Relaxed structures: Cu(111) on TiO2(101) (anatase structure)

The metal film is strained to fit the substrate, and the learned potential PET-MAD placed it. DFT then relaxed the substrate's upper half and the film's two nearest planes, with the rest of the film rigid.

The substrate's slab alone (48 O and 24 Ti atoms), relaxed in r2SCAN+rVV10:
72
Lattice="2.6105 7.0857 0 -10.9216 0 0 0 0 28.6166" pbc="T T F"
O -5.457 2.01 5.5
O 0.004 2.01 5.5
O -4.152 5.553 5.5
O 1.309 5.553 5.5
O -8.109 0.976 6.119
O -2.649 0.976 6.119
O -6.804 4.519 6.119
O -1.343 4.519 6.119
Ti -6.967 2.567 6.312
Ti -1.506 2.567 6.312
Ti -5.662 6.11 6.312
Ti -0.201 6.11 6.312
O -8.807 3.245 6.902
O -3.347 3.245 6.902
O -7.502 6.788 6.902
O -2.041 6.788 6.902
Ti -9.807 1.602 6.95
Ti -4.346 1.602 6.95
Ti -8.501 5.145 6.95
Ti -3.04 5.145 6.95
O -6.124 2.257 7.853
O -0.663 2.257 7.853
O -4.819 5.8 7.853
O 0.642 5.8 7.853
O -9.477 1.48 8.957
O -4.016 1.48 8.957
O -8.172 5.023 8.957
O -2.711 5.023 8.957
Ti -5.701 2.1 9.723
Ti -0.24 2.1 9.723
Ti -4.395 5.643 9.723
Ti 1.065 5.643 9.723
O -6.702 0.457 9.87
O -1.241 0.457 9.87
O -5.396 4 9.87
O 0.064 4 9.87
O -7.457 2.747 10.398
O -1.996 2.747 10.398
O -6.152 6.29 10.398
O -0.691 6.29 10.398
Ti -8.494 1.117 10.512
Ti -3.033 1.117 10.512
Ti -7.189 4.66 10.512
Ti -1.728 4.66 10.512
O -10.136 1.723 11.332
O -4.675 1.723 11.332
O -8.831 5.266 11.332
O -3.37 5.266 11.332
O -8.03 0.947 12.423
O -2.569 0.947 12.423
O -6.725 4.49 12.423
O -1.264 4.49 12.423
Ti -9.769 1.588 13.365
Ti -4.309 1.588 13.365
O -9.473 3.49 13.384
O -4.013 3.49 13.384
Ti -8.464 5.13 13.365
Ti -3.003 5.13 13.365
O -8.168 7.033 13.384
O -2.707 7.033 13.384
Ti -7.159 0.626 13.938
Ti -1.698 0.626 13.938
Ti -5.854 4.169 13.938
Ti -0.393 4.169 13.938
O -6.024 2.22 14.149
O -0.563 2.22 14.149
O -4.719 5.763 14.149
O 0.742 5.763 14.149
O -8.663 1.18 14.79
O -3.202 1.18 14.79
O -7.358 4.723 14.79
O -1.897 4.723 14.79

The strained film alone (60 Cu atoms), relaxed in r2SCAN+rVV10:
60
Lattice="2.6105 7.0857 0 -10.9216 0 0 0 0 28.6166" pbc="T T F"
Cu -7.507 0.35 16.971
Cu -5.149 0.822 16.971
Cu -2.79 1.295 16.971
Cu -0.432 1.767 16.971
Cu -8.995 2.239 16.971
Cu -6.637 2.712 16.971
Cu -4.278 3.184 16.971
Cu -1.92 3.657 16.971
Cu 0.438 4.129 16.971
Cu -8.125 4.601 16.971
Cu -5.767 5.074 16.971
Cu -3.408 5.546 16.971
Cu -1.05 6.018 16.971
Cu 1.309 6.491 16.971
Cu -7.255 6.963 16.971
Cu -3.79 0.32 19.065
Cu -1.432 0.793 19.065
Cu -9.995 1.265 19.065
Cu -7.637 1.737 19.065
Cu -5.278 2.21 19.065
Cu -2.92 2.682 19.065
Cu -0.561 3.155 19.065
Cu -9.125 3.627 19.065
Cu -6.766 4.099 19.065
Cu -4.408 4.572 19.065
Cu -2.05 5.044 19.065
Cu 0.309 5.516 19.065
Cu -8.255 5.989 19.065
Cu -5.896 6.461 19.065
Cu -3.538 6.934 19.065
Cu -0.073 0.29 21.16
Cu -8.637 0.763 21.16
Cu -6.279 1.235 21.16
Cu -3.92 1.708 21.16
Cu -1.562 2.18 21.16
Cu 0.797 2.652 21.16
Cu -7.767 3.125 21.16
Cu -5.408 3.597 21.16
Cu -3.05 4.069 21.16
Cu -0.692 4.542 21.16
Cu 1.667 5.014 21.16
Cu -6.897 5.487 21.16
Cu -4.538 5.959 21.16
Cu -2.18 6.431 21.16
Cu 0.179 6.904 21.16
Cu -7.355 0.29 23.216
Cu -4.996 0.763 23.216
Cu -2.638 1.235 23.216
Cu -0.28 1.708 23.216
Cu -8.843 2.18 23.216
Cu -6.485 2.652 23.216
Cu -4.126 3.125 23.216
Cu -1.768 3.597 23.216
Cu 0.591 4.069 23.216
Cu -7.973 4.542 23.216
Cu -5.614 5.014 23.216
Cu -3.256 5.487 23.216
Cu -0.898 5.959 23.216
Cu 1.461 6.431 23.216
Cu -7.103 6.904 23.216
